Relaxed structures from a DFT study of CH3CH(CH3)CH2CH(CH3)CH3 adsorbed on Ru(10-15)

They can include metastable forms and reference structures, such as a clean host or a free molecule. Learned potentials proposed many of the starting structures, and made any amorphous part.

A slab (C7H16Ru80), relaxed in rev-vdW-DF2 with the first 40 atoms held:
103
Lattice="12.5651 0 0 -1.1695 10.7792 0 0 0 25" pbc="T T F"
Ru 6.883 0.747 6
Ru 6.591 3.442 6
Ru 6.299 6.136 6
Ru 6.006 8.831 6
Ru 0.308 0.034 6.134
Ru 0.016 2.728 6.134
Ru -0.276 5.423 6.134
Ru -0.569 8.118 6.134
Ru 4.544 1.856 6.803
Ru 4.252 4.551 6.803
Ru 3.96 7.246 6.803
Ru 3.667 9.941 6.803
Ru 10.535 1.143 6.937
Ru 10.242 3.838 6.937
Ru 9.95 6.533 6.937
Ru 9.657 9.227 6.937
Ru 2.498 0.271 7.607
Ru 2.205 2.966 7.607
Ru 1.913 5.661 7.607
Ru 1.621 8.355 7.607
Ru 8.196 2.252 7.741
Ru 7.903 4.947 7.741
Ru 7.611 7.642 7.741
Ru 7.318 10.337 7.741
Ru 0.159 1.381 8.411
Ru -0.134 4.075 8.411
Ru -0.426 6.77 8.411
Ru -0.718 9.465 8.411
Ru 6.149 0.667 8.544
Ru 5.857 3.362 8.544
Ru 5.564 6.057 8.544
Ru 5.272 8.752 8.544
Ru 10.385 2.49 9.214
Ru 10.092 5.185 9.214
Ru 9.8 7.88 9.214
Ru 9.508 10.574 9.214
Ru 3.81 1.777 9.348
Ru 3.518 4.471 9.348
Ru 3.225 7.166 9.348
Ru 2.933 9.861 9.348
Ru 8.346 0.906 10.007
Ru 8.053 3.601 10.009
Ru 7.763 6.295 10.008
Ru 7.471 8.99 10.007
Ru 1.767 0.191 10.115
Ru 1.477 2.886 10.118
Ru 1.183 5.58 10.116
Ru 0.89 8.275 10.112
Ru 6 2.015 10.8
Ru 5.708 4.71 10.799
Ru 5.416 7.405 10.793
Ru 5.124 10.1 10.793
Ru 11.965 1.299 10.933
Ru 11.672 3.993 10.934
Ru 11.381 6.689 10.933
Ru 11.089 9.382 10.932
Ru 3.927 0.428 11.645
Ru 3.639 3.121 11.641
Ru 3.342 5.814 11.646
Ru 9.629 2.409 11.742
Ru 9.336 5.102 11.742
Ru 9.043 7.798 11.744
Ru 3.045 8.51 11.65
Ru 8.751 10.493 11.743
Ru 1.577 1.529 12.329
Ru 1.283 4.231 12.33
Ru 0.993 6.929 12.32
Ru 0.701 9.611 12.32
Ru 7.552 0.817 12.469
Ru 7.257 3.516 12.471
Ru 6.967 6.213 12.469
Ru 6.674 8.905 12.467
Ru 11.862 2.648 13.078
Ru 11.585 5.352 13.082
Ru 11.303 8.044 13.079
Ru 11.001 10.733 13.08
Ru 5.33 1.934 13.242
Ru 5.035 4.647 13.239
Ru 4.738 7.335 13.226
Ru 4.448 10.018 13.226
H 2.225 1.666 14.554
H 1.893 4.167 14.572
H 4.455 2.284 15.311
H 4.185 4.245 15.408
H 4.262 0.522 15.626
C 2.384 1.62 15.665
C 1.998 4.247 15.687
H 3.46 5.856 15.69
H 1.107 6.24 15.723
H 0.961 10.232 15.684
H 0.62 0.362 15.929
C 3.89 1.523 15.901
H -0.072 4.913 15.883
C 3.396 4.792 15.971
C 1.699 0.346 16.161
H 0.608 2.694 16.152
C 0.943 5.245 16.166
C 1.697 2.855 16.266
H 4.16 1.702 16.956
H 3.663 4.707 17.038
H 1.807 0.24 17.254
H 0.967 5.349 17.264
H 1.885 2.874 17.359

A slab (C7H16Ru80), relaxed in rev-vdW-DF2 with the first 40 atoms held:
103
Lattice="12.5651 0 0 -1.1695 10.7792 0 0 0 25" pbc="T T F"
Ru 6.883 0.747 6
Ru 6.591 3.442 6
Ru 6.299 6.136 6
Ru 6.006 8.831 6
Ru 0.308 0.034 6.134
Ru 0.016 2.728 6.134
Ru -0.276 5.423 6.134
Ru -0.569 8.118 6.134
Ru 4.544 1.856 6.803
Ru 4.252 4.551 6.803
Ru 3.96 7.246 6.803
Ru 3.667 9.941 6.803
Ru 10.535 1.143 6.937
Ru 10.242 3.838 6.937
Ru 9.95 6.533 6.937
Ru 9.657 9.227 6.937
Ru 2.498 0.271 7.607
Ru 2.205 2.966 7.607
Ru 1.913 5.661 7.607
Ru 1.621 8.355 7.607
Ru 8.196 2.252 7.741
Ru 7.903 4.947 7.741
Ru 7.611 7.642 7.741
Ru 7.318 10.337 7.741
Ru 0.159 1.381 8.411
Ru -0.134 4.075 8.411
Ru -0.426 6.77 8.411
Ru -0.718 9.465 8.411
Ru 6.149 0.667 8.544
Ru 5.857 3.362 8.544
Ru 5.564 6.057 8.544
Ru 5.272 8.752 8.544
Ru 10.385 2.49 9.214
Ru 10.092 5.185 9.214
Ru 9.8 7.88 9.214
Ru 9.508 10.574 9.214
Ru 3.81 1.777 9.348
Ru 3.518 4.471 9.348
Ru 3.225 7.166 9.348
Ru 2.933 9.861 9.348
Ru 8.347 0.904 10.007
Ru 8.054 3.601 10.007
Ru 7.761 6.296 10.006
Ru 7.469 8.992 10.007
Ru 1.767 0.191 10.116
Ru 1.475 2.888 10.114
Ru 1.182 5.58 10.118
Ru 0.89 8.274 10.114
Ru 6.003 2.015 10.794
Ru 5.71 4.71 10.794
Ru 5.417 7.405 10.794
Ru 5.127 10.101 10.794
Ru 11.973 1.304 10.942
Ru 11.691 3.993 10.947
Ru 11.399 6.691 10.946
Ru 11.098 9.382 10.939
Ru 3.927 0.426 11.645
Ru 3.636 3.12 11.648
Ru 3.342 5.816 11.647
Ru 3.051 8.511 11.648
Ru 9.622 2.409 11.723
Ru 9.329 5.103 11.72
Ru 9.037 7.796 11.727
Ru 8.752 10.491 11.735
Ru 1.582 1.533 12.323
Ru 1.296 4.231 12.328
Ru 1.007 6.922 12.326
Ru 0.707 9.622 12.321
Ru 7.552 0.823 12.471
Ru 7.258 3.516 12.472
Ru 6.967 6.21 12.47
Ru 6.675 8.903 12.47
Ru 11.892 2.641 13.11
Ru 11.603 5.348 13.098
Ru 11.302 8.057 13.104
Ru 11.019 10.739 13.077
Ru 5.325 1.941 13.231
Ru 5.033 4.637 13.23
Ru 4.74 7.331 13.231
Ru 4.446 10.026 13.23
H 10.394 2.608 14.626
H 10.124 5.389 14.765
H 9.876 7.785 14.931
H -0.838 7.96 15.124
H 11.916 5.205 15.2
H 12.115 2.81 15.326
C 11.022 2.731 15.552
H 8.474 3.815 15.627
C 10.86 5.276 15.604
C 10.731 7.815 15.641
H 10.884 1.798 16.117
C 10.53 3.957 16.328
H 10.605 8.715 16.262
C 10.807 6.538 16.483
C 9.023 3.833 16.584
H 0.379 6.673 16.864
H 8.791 2.903 17.123
H 9.877 6.489 17.078
H 8.636 4.672 17.18
H 11.06 3.962 17.297
C -0.562 6.61 17.436
H -0.501 5.729 18.091
H -0.626 7.499 18.08

A slab (C7H16Ru80), relaxed in rev-vdW-DF2 with the first 40 atoms held:
103
Lattice="12.5651 0 0 -1.1695 10.7792 0 0 0 25" pbc="T T F"
Ru 6.883 0.747 6
Ru 6.591 3.442 6
Ru 6.299 6.136 6
Ru 6.006 8.831 6
Ru 0.308 0.034 6.134
Ru 0.016 2.728 6.134
Ru -0.276 5.423 6.134
Ru -0.569 8.118 6.134
Ru 4.544 1.856 6.803
Ru 4.252 4.551 6.803
Ru 3.96 7.246 6.803
Ru 3.667 9.941 6.803
Ru 10.535 1.143 6.937
Ru 10.242 3.838 6.937
Ru 9.95 6.533 6.937
Ru 9.657 9.227 6.937
Ru 2.498 0.271 7.607
Ru 2.205 2.966 7.607
Ru 1.913 5.661 7.607
Ru 1.621 8.355 7.607
Ru 8.196 2.252 7.741
Ru 7.903 4.947 7.741
Ru 7.611 7.642 7.741
Ru 7.318 10.337 7.741
Ru 0.159 1.381 8.411
Ru -0.134 4.075 8.411
Ru -0.426 6.77 8.411
Ru -0.718 9.465 8.411
Ru 6.149 0.667 8.544
Ru 5.857 3.362 8.544
Ru 5.564 6.057 8.544
Ru 5.272 8.752 8.544
Ru 10.385 2.49 9.214
Ru 10.092 5.185 9.214
Ru 9.8 7.88 9.214
Ru 9.508 10.574 9.214
Ru 3.81 1.777 9.348
Ru 3.518 4.471 9.348
Ru 3.225 7.166 9.348
Ru 2.933 9.861 9.348
Ru 8.349 0.906 10.009
Ru 8.055 3.599 10.006
Ru 7.761 6.297 10.007
Ru 7.47 8.99 10.009
Ru 1.769 0.191 10.112
Ru 1.474 2.889 10.113
Ru 1.183 5.581 10.118
Ru 0.89 8.274 10.115
Ru 6.003 2.016 10.794
Ru 5.709 4.71 10.794
Ru 5.416 7.405 10.799
Ru 5.124 10.1 10.794
Ru 11.966 1.297 10.937
Ru 11.681 3.993 10.937
Ru 11.391 6.687 10.937
Ru 11.091 9.386 10.94
Ru 3.928 0.426 11.647
Ru 3.632 3.12 11.649
Ru 3.343 5.814 11.648
Ru 3.052 8.511 11.643
Ru 9.627 2.41 11.741
Ru 9.328 5.103 11.733
Ru 9.044 7.795 11.736
Ru 8.75 10.49 11.745
Ru 1.584 1.534 12.32
Ru 1.287 4.224 12.324
Ru 1.009 6.923 12.325
Ru 0.704 9.63 12.314
Ru 7.551 0.821 12.47
Ru 7.259 3.516 12.469
Ru 6.967 6.206 12.469
Ru 6.674 8.906 12.471
Ru 11.895 2.635 13.08
Ru 11.573 5.33 13.09
Ru 11.307 8.06 13.084
Ru 11.013 10.75 13.084
Ru 5.322 1.941 13.23
Ru 5.033 4.63 13.228
Ru 4.743 7.331 13.242
Ru 4.446 10.031 13.231
H 1.608 7.433 14.627
H 11.734 5.115 15.107
H -0.666 7.688 15.098
H 10.101 5.945 15.347
H 2.468 9.659 15.332
H 3.955 7.663 15.4
H 0.73 9.536 15.631
C 1.801 7.623 15.714
C 11.107 5.791 15.767
H 3.298 6.029 15.791
C 1.708 9.129 15.935
C 3.203 7.104 16.011
C -0.721 7.095 16.062
H 0.965 5.754 16.351
C 0.742 6.826 16.488
H 11.003 5.175 16.677
H 10.048 8.169 16.68
H 1.878 9.382 16.995
H 3.491 7.273 17.062
C 11.06 7.953 17.054
H 11.568 8.91 17.241
H 0.852 7.032 17.569
H 10.965 7.426 18.018

A slab (C7H16Ru80), relaxed in rev-vdW-DF2 with the first 40 atoms held:
103
Lattice="12.5651 0 0 -1.1695 10.7792 0 0 0 25" pbc="T T F"
Ru 6.883 0.747 6
Ru 6.591 3.442 6
Ru 6.299 6.136 6
Ru 6.006 8.831 6
Ru 0.308 0.034 6.134
Ru 0.016 2.728 6.134
Ru -0.276 5.423 6.134
Ru -0.569 8.118 6.134
Ru 4.544 1.856 6.803
Ru 4.252 4.551 6.803
Ru 3.96 7.246 6.803
Ru 3.667 9.941 6.803
Ru 10.535 1.143 6.937
Ru 10.242 3.838 6.937
Ru 9.95 6.533 6.937
Ru 9.657 9.227 6.937
Ru 2.498 0.271 7.607
Ru 2.205 2.966 7.607
Ru 1.913 5.661 7.607
Ru 1.621 8.355 7.607
Ru 8.196 2.252 7.741
Ru 7.903 4.947 7.741
Ru 7.611 7.642 7.741
Ru 7.318 10.337 7.741
Ru 0.159 1.381 8.411
Ru -0.134 4.075 8.411
Ru -0.426 6.77 8.411
Ru -0.718 9.465 8.411
Ru 6.149 0.667 8.544
Ru 5.857 3.362 8.544
Ru 5.564 6.057 8.544
Ru 5.272 8.752 8.544
Ru 10.385 2.49 9.214
Ru 10.092 5.185 9.214
Ru 9.8 7.88 9.214
Ru 9.508 10.574 9.214
Ru 3.81 1.777 9.348
Ru 3.518 4.471 9.348
Ru 3.225 7.166 9.348
Ru 2.933 9.861 9.348
Ru 8.347 0.905 10.007
Ru 8.054 3.603 10.008
Ru 7.762 6.294 10.007
Ru 7.469 8.99 10.006
Ru 1.766 0.19 10.118
Ru 1.476 2.884 10.114
Ru 1.182 5.58 10.116
Ru 0.89 8.277 10.114
Ru 6.002 2.015 10.794
Ru 5.712 4.711 10.794
Ru 5.418 7.405 10.794
Ru 5.126 10.1 10.794
Ru 11.983 1.303 10.946
Ru 11.682 3.99 10.942
Ru 11.39 6.69 10.938
Ru 11.108 9.384 10.945
Ru 3.927 0.427 11.647
Ru 3.636 3.121 11.647
Ru 3.343 5.816 11.645
Ru 3.051 8.509 11.648
Ru 9.623 2.406 11.725
Ru 9.336 5.104 11.735
Ru 9.037 7.798 11.73
Ru 8.745 10.491 11.722
Ru 1.591 1.534 12.327
Ru 1.29 4.23 12.323
Ru 1.002 6.92 12.32
Ru 0.716 9.621 12.326
Ru 7.551 0.821 12.471
Ru 7.259 3.513 12.471
Ru 6.968 6.213 12.47
Ru 6.675 8.906 12.471
Ru 11.889 2.667 13.109
Ru 11.604 5.349 13.077
Ru 11.305 8.029 13.102
Ru 11.018 10.74 13.096
Ru 5.325 1.942 13.231
Ru 5.03 4.637 13.23
Ru 4.74 7.331 13.231
Ru 4.448 10.026 13.23
H 10.456 2.362 14.683
H 9.635 10.385 14.838
H 9.915 8.001 15.011
H -0.794 8.213 15.094
H 12.534 0.185 15.164
H 12.206 2.572 15.299
C 11.136 2.4 15.577
C 10.376 10.664 15.631
C 10.796 8.155 15.668
H 8.902 0.785 15.822
H 10.816 3.285 16.148
H 10.899 7.256 16.294
C 10.981 1.106 16.381
C 10.662 9.43 16.506
C 9.505 0.895 16.739
H 0.235 9.759 16.718
H 9.792 9.288 17.173
H 11.563 1.228 17.313
H 9.111 1.755 17.301
C -0.65 9.629 17.363
H 8.185 10.775 17.354
H -0.472 8.756 18.008
H -0.729 10.512 18.013

A slab (C7H16Ru80), relaxed in rev-vdW-DF2 with the first 40 atoms held:
103
Lattice="12.5651 0 0 -1.1695 10.7792 0 0 0 25" pbc="T T F"
Ru 6.883 0.747 6
Ru 6.591 3.442 6
Ru 6.299 6.136 6
Ru 6.006 8.831 6
Ru 0.308 0.034 6.134
Ru 0.016 2.728 6.134
Ru -0.276 5.423 6.134
Ru -0.569 8.118 6.134
Ru 4.544 1.856 6.803
Ru 4.252 4.551 6.803
Ru 3.96 7.246 6.803
Ru 3.667 9.941 6.803
Ru 10.535 1.143 6.937
Ru 10.242 3.838 6.937
Ru 9.95 6.533 6.937
Ru 9.657 9.227 6.937
Ru 2.498 0.271 7.607
Ru 2.205 2.966 7.607
Ru 1.913 5.661 7.607
Ru 1.621 8.355 7.607
Ru 8.196 2.252 7.741
Ru 7.903 4.947 7.741
Ru 7.611 7.642 7.741
Ru 7.318 10.337 7.741
Ru 0.159 1.381 8.411
Ru -0.134 4.075 8.411
Ru -0.426 6.77 8.411
Ru -0.718 9.465 8.411
Ru 6.149 0.667 8.544
Ru 5.857 3.362 8.544
Ru 5.564 6.057 8.544
Ru 5.272 8.752 8.544
Ru 10.385 2.49 9.214
Ru 10.092 5.185 9.214
Ru 9.8 7.88 9.214
Ru 9.508 10.574 9.214
Ru 3.81 1.777 9.348
Ru 3.518 4.471 9.348
Ru 3.225 7.166 9.348
Ru 2.933 9.861 9.348
Ru 8.349 0.906 10.008
Ru 8.054 3.601 10.012
Ru 7.761 6.295 10.011
Ru 7.471 8.991 10.008
Ru 1.768 0.191 10.113
Ru 1.475 2.884 10.111
Ru 1.183 5.582 10.112
Ru 0.89 8.275 10.113
Ru 6 2.016 10.794
Ru 5.708 4.709 10.801
Ru 5.416 7.405 10.795
Ru 5.123 10.1 10.795
Ru 11.967 1.298 10.936
Ru 11.673 3.994 10.935
Ru 11.38 6.688 10.937
Ru 11.089 9.382 10.939
Ru 3.924 0.427 11.65
Ru 3.635 3.121 11.644
Ru 3.344 5.816 11.636
Ru 3.05 8.508 11.643
Ru 9.628 2.408 11.743
Ru 9.332 5.104 11.743
Ru 9.046 7.797 11.74
Ru 8.751 10.492 11.743
Ru 1.58 1.534 12.323
Ru 1.284 4.226 12.316
Ru 0.997 6.917 12.319
Ru 0.702 9.622 12.321
Ru 7.548 0.822 12.47
Ru 7.252 3.514 12.473
Ru 6.965 6.211 12.47
Ru 6.673 8.906 12.469
Ru 11.892 2.655 13.081
Ru 11.601 5.34 13.08
Ru 11.312 8.043 13.091
Ru 11.01 10.744 13.081
Ru 5.324 1.925 13.229
Ru 4.74 7.347 13.232
Ru 4.448 10.03 13.231
Ru 5.026 4.636 13.259
H 3.346 4.646 14.774
H 1.763 9.003 14.804
H 1.621 6.353 15.123
H 3.924 7.078 15.288
H 5.01 4.849 15.546
H -0.389 7.766 15.502
C 3.908 4.956 15.687
C 2.01 9.088 15.879
H 3.107 9.178 15.956
C 3.543 6.385 16.093
C 2.018 6.542 16.142
H 1.569 10.028 16.245
H 3.631 4.224 16.465
C -0.069 7.862 16.564
C 1.46 7.883 16.645
H 1.609 5.732 16.777
H -0.512 8.789 16.958
H -0.5 7.008 17.11
H 5.338 6.617 17.303
C 4.252 6.772 17.39
H 4.082 7.824 17.655
H 1.735 7.995 17.711
H 3.886 6.15 18.224
